Relaxed crystal structures

TiBe2 (Fd-3m), relaxed in PBEsol:
{"group": "Fd-3m", "origin": 2, "cell": {"a": 6.38}, "sites": [["Ti", "8a", 0.125, 0.125, 0.125], ["Be", "16d", 0.5, 0.5, 0.5]]}

Ti6PbBi (Pm-3), relaxed in PBEsol:
{"group": "Pm-3", "cell": {"a": 5.233}, "sites": [["Ti", "6f", 0.2486, 0, 0.5], ["Pb", "1a", 0, 0, 0], ["Bi", "1b", 0.5, 0.5, 0.5]]}
